Relaxed structures: Ima2 Sr2In2O5(100) on Fd-3m Si(100)

2 cells of Sr2In2O5(100) on 5 of Si(100), with [01-1] along [01-3]; the film is strained by +4.3% and +0.2% in the plane and −1.8% along its normal. The learned potential PET-MAD placed the film on the substrate, for up to three pairs of terminations. DFT then relaxed up to 6 Å on each side of the interface, with the rest of the substrate held and the rest of the film rigid, and the same atoms of each slab alone.

The interface (10 H, 24 In, 60 O, 85 Si and 24 Sr atoms), relaxed in r2SCAN+rVV10:
203
Lattice="3.8403 7.6806 0 -7.6806 3.8403 0 0 0 61.44" pbc="T T F"
H -1.918 1.659 6.636
H -5.758 5.5 6.636
H -1.918 5.5 6.636
H 1.923 5.5 6.636
H -1.918 9.34 6.636
H -5.766 3.691 7.786
H -1.926 3.691 7.786
H -5.766 7.531 7.786
H -1.926 7.531 7.786
H 1.915 7.531 7.786
Si -1.92 2.223 8.01
Si -5.761 6.063 8.01
Si -1.92 6.063 8.01
Si 1.92 6.063 8.01
Si -1.92 9.904 8.01
Si -0.001 1.895 9.301
Si -3.842 5.736 9.301
Si -0.001 5.736 9.301
Si -3.842 9.576 9.301
Si -0.001 9.576 9.301
Si -3.84 3.818 10.658
Si 0 3.818 10.658
Si -3.84 7.658 10.658
Si 0 7.658 10.658
Si -3.84 11.498 10.658
Si -5.761 3.842 12.014
Si -1.921 3.842 12.014
Si 1.92 3.842 12.014
Si -1.921 7.683 12.014
Si 1.92 7.683 12.014
Si -1.92 1.92 13.368
Si -5.76 5.76 13.368
Si -1.92 5.76 13.368
Si 1.92 5.76 13.368
Si -1.92 9.601 13.368
Si -3.84 1.92 14.726
Si 0 1.92 14.726
Si -3.84 5.76 14.726
Si 0 5.76 14.726
Si -3.84 9.601 14.726
Si 0 0 16.084
Si -3.84 3.84 16.084
Si 0 3.84 16.084
Si -3.84 7.681 16.084
Si 0 7.681 16.084
Si -5.76 3.84 17.442
Si -1.92 3.84 17.442
Si 1.92 3.84 17.442
Si -1.92 7.681 17.442
Si 1.92 7.681 17.442
Si -1.92 1.92 18.799
Si -5.76 5.76 18.799
Si -1.92 5.76 18.799
Si 1.92 5.76 18.799
Si -1.92 9.601 18.799
Si -3.84 1.92 20.157
Si 0 1.92 20.157
Si -3.84 5.76 20.157
Si 0 5.76 20.157
Si -3.84 9.601 20.157
Si 0 0 21.515
Si -3.84 3.84 21.515
Si 0 3.84 21.515
Si -3.84 7.681 21.515
Si 0 7.681 21.515
Si -5.76 3.84 22.873
Si -1.92 3.84 22.873
Si 1.92 3.84 22.873
Si -1.92 7.681 22.873
Si 1.92 7.681 22.873
Si -1.92 1.92 24.23
Si -5.76 5.76 24.23
Si -1.92 5.76 24.23
Si 1.92 5.76 24.23
Si -1.92 9.601 24.23
Si -3.833 2.017 25.53
Si 0.019 1.859 25.604
Si -0.004 5.677 25.555
Si -3.861 5.798 25.613
Si -3.847 9.605 25.653
Si 0.03 7.707 26.677
Si -0.017 3.751 26.967
Si -3.862 3.891 26.979
Si -3.876 7.685 27.046
Si -3.83 11.514 27.073
Si -1.757 7.638 28.109
Si 1.758 7.748 28.21
Si -1.948 3.777 28.34
Si 1.839 3.863 28.439
Si -5.711 3.785 28.469
Si -1.111 5.734 29.358
Si -2.733 1.909 29.628
Si 1.363 5.914 29.631
Si -1.429 9.392 29.656
Si -5.883 5.756 29.793
In -0.597 1.185 30.889
O -4.745 6.001 30.978
In -2.74 6.691 31.01
O -2.248 8.926 31.026
O 2.017 6.354 31.059
O -0.202 0.625 32.805
O -2.161 6.268 32.894
Sr 0.272 6.804 32.904
O 0.632 4.29 32.961
Sr -3.999 9.565 32.96
Sr -1.733 3.787 33.239
Sr -5.769 5.812 33.235
O -2.612 1.842 34.581
O -3.931 4.527 34.562
O -4.521 7.562 34.608
O 1.939 6.488 34.672
In -0.777 0.649 34.916
In -2.698 6.433 34.948
In -4.622 2.519 35.007
In 1.075 4.435 35.011
O -2.812 10.912 35.078
O -1.501 8.237 35.189
O 0.385 2.409 35.342
O -0.955 5.224 35.334
Sr -3.757 9.081 36.524
Sr -1.802 3.254 36.639
Sr -5.376 5.276 36.614
Sr 0.346 7.228 36.554
O -1.347 0.734 37.086
O -4.25 2.953 37.083
O 1.51 4.873 37.083
O -3.267 6.495 37.086
In -0.32 0.477 38.818
In 0.836 4.07 38.819
O -1.267 4.349 38.817
O -6.498 5.814 38.818
In -2.24 6.238 38.818
O -0.737 7.734 38.818
In -1.085 9.831 38.819
O -3.187 10.109 38.817
O -1.348 0.731 40.549
O -3.268 6.491 40.549
O -4.249 2.956 40.552
O 1.511 4.876 40.552
Sr -1.859 3.333 41.045
Sr -3.779 9.093 41.045
Sr -5.413 5.372 41.052
Sr 0.347 7.292 41.052
O 0.199 2.534 42.446
O -6.59 3.468 42.443
O -0.83 5.388 42.443
O -1.721 8.295 42.446
In -0.796 0.614 42.71
In -4.637 2.535 42.709
In 1.124 4.455 42.709
In -2.716 6.375 42.71
O -2.75 1.548 42.976
O -3.64 4.454 42.971
O 2.12 6.374 42.971
O -4.67 7.308 42.976
Sr -1.574 3.451 44.369
Sr -5.699 5.255 44.375
Sr 0.061 7.175 44.375
Sr -3.494 9.211 44.369
O -0.41 1.032 44.867
O -5.187 2.654 44.87
O 0.573 4.574 44.87
O -2.33 6.793 44.867
In -4.16 2.397 46.602
O -2.657 3.894 46.602
In 1.601 4.318 46.602
In -3.005 5.99 46.603
O -5.107 6.269 46.601
In 2.756 7.91 46.603
O 0.653 8.189 46.601
O -4.577 9.654 46.602
O -0.409 1.036 48.336
O -5.188 2.651 48.333
O 0.572 4.571 48.333
O -2.329 6.796 48.336
Sr -1.573 3.452 48.836
Sr -5.699 5.253 48.829
Sr 0.061 7.173 48.829
Sr -3.493 9.212 48.836
O -2.717 1.583 50.209
O -3.673 4.487 50.184
O 2.088 6.407 50.184
O -4.637 7.343 50.209
In -0.818 0.601 50.397
In -2.738 6.362 50.397
In -4.671 2.478 50.555
In 1.089 4.398 50.555
O 0.165 2.458 50.785
O -6.681 3.412 50.781
O -0.92 5.332 50.781
O -1.755 8.219 50.785
Sr -1.999 3.284 52.073
Sr -3.92 9.045 52.073
Sr -5.313 5.139 52.292
Sr 0.447 7.06 52.292
O -4.286 2.98 52.537
O 1.474 4.9 52.537
O -1.558 0.844 52.904
O -3.478 6.605 52.904
In -0.179 0.94 54.217
In -2.099 6.7 54.217
O -6.105 5.023 54.799
O -0.345 6.943 54.799

The strained slab of Ima2 Sr2In2O5(100) alone (24 In, 60 O and 24 Sr atoms), relaxed in r2SCAN+rVV10:
108
Lattice="3.8403 7.6806 0 -7.6806 3.8403 0 0 0 38.4" pbc="T T F"
O -5.548 5.023 7.343
O -4.21 9.702 7.706
In -6.891 3.607 7.919
In -3.961 4.343 8.436
O -2.465 5.687 8.616
Sr 1.471 6.667 8.719
O -5.052 2.575 8.778
Sr -2.807 8.194 8.902
O -0.485 1.013 9.047
O 0.731 4.501 9.225
Sr -5.995 6.253 9.41
Sr -1.371 3.529 9.674
O -4.004 4.557 10.633
O -4.44 7.485 10.796
O -2.661 1.821 11.004
O 1.97 6.529 11.042
In -4.695 2.514 11.073
In -0.726 0.635 11.194
O -1.661 8.19 11.176
In 1.078 4.611 11.317
In -2.725 6.263 11.275
O 0.316 2.553 11.494
O -6.589 3.416 11.552
O -1.021 5.152 11.633
Sr 0.29 7.434 12.669
Sr -3.763 9.129 12.673
Sr -5.442 5.276 12.826
Sr -1.833 3.175 12.984
O -1.345 0.726 13.328
O -4.248 2.945 13.325
O 1.512 4.865 13.325
O -3.265 6.486 13.328
In -0.318 0.469 15.06
In 0.838 4.062 15.061
O -1.265 4.34 15.059
O -6.495 5.806 15.06
In -2.238 6.23 15.06
O -0.735 7.726 15.06
In -1.082 9.822 15.061
O -3.185 10.101 15.059
O -1.346 0.723 16.791
O -4.247 2.947 16.794
O 1.513 4.868 16.794
O -3.266 6.483 16.791
Sr -1.857 3.324 17.287
Sr -5.411 5.364 17.294
Sr 0.349 7.284 17.294
Sr -3.777 9.085 17.287
O 0.202 2.526 18.689
O -6.588 3.459 18.686
O -0.827 5.38 18.686
O -1.718 8.287 18.689
In -0.794 0.606 18.953
In -4.635 2.527 18.951
In 1.126 4.447 18.951
In -2.714 6.367 18.953
O -2.748 1.539 19.219
O -3.638 4.445 19.214
O 2.122 6.366 19.214
O -4.668 7.3 19.219
Sr -1.572 3.442 20.611
Sr -5.697 5.247 20.617
Sr 0.063 7.167 20.617
Sr -3.492 9.203 20.611
O -0.408 1.024 21.109
O -5.185 2.646 21.112
O 0.576 4.566 21.112
O -2.328 6.785 21.109
In -4.158 2.389 22.844
O -2.655 3.885 22.844
In 1.603 4.309 22.844
In -3.002 5.982 22.845
O -5.105 6.261 22.843
In 2.758 7.902 22.845
O 0.655 8.181 22.843
O -4.575 9.646 22.844
O -0.407 1.027 24.578
O -5.186 2.643 24.575
O 0.575 4.563 24.575
O -2.327 6.788 24.578
Sr -1.571 3.444 25.078
Sr -5.697 5.245 25.071
Sr 0.063 7.165 25.071
Sr -3.491 9.204 25.078
O -3.671 4.478 26.427
O 2.09 6.399 26.427
O -2.714 1.574 26.451
O -4.635 7.335 26.451
In -0.816 0.593 26.639
In -2.736 6.354 26.639
In -4.669 2.469 26.797
In 1.092 4.389 26.797
O 0.167 2.45 27.027
O -6.678 3.404 27.023
O -0.918 5.324 27.023
O -1.753 8.211 27.027
Sr -1.997 3.276 28.315
Sr -3.917 9.036 28.315
Sr -5.311 5.131 28.534
Sr 0.449 7.051 28.534
O -4.284 2.972 28.78
O 1.476 4.892 28.78
O -1.556 0.836 29.146
O -3.476 6.596 29.146
In -0.177 0.932 30.459
In -2.097 6.692 30.459
O -6.103 5.015 31.041
O -0.343 6.935 31.041
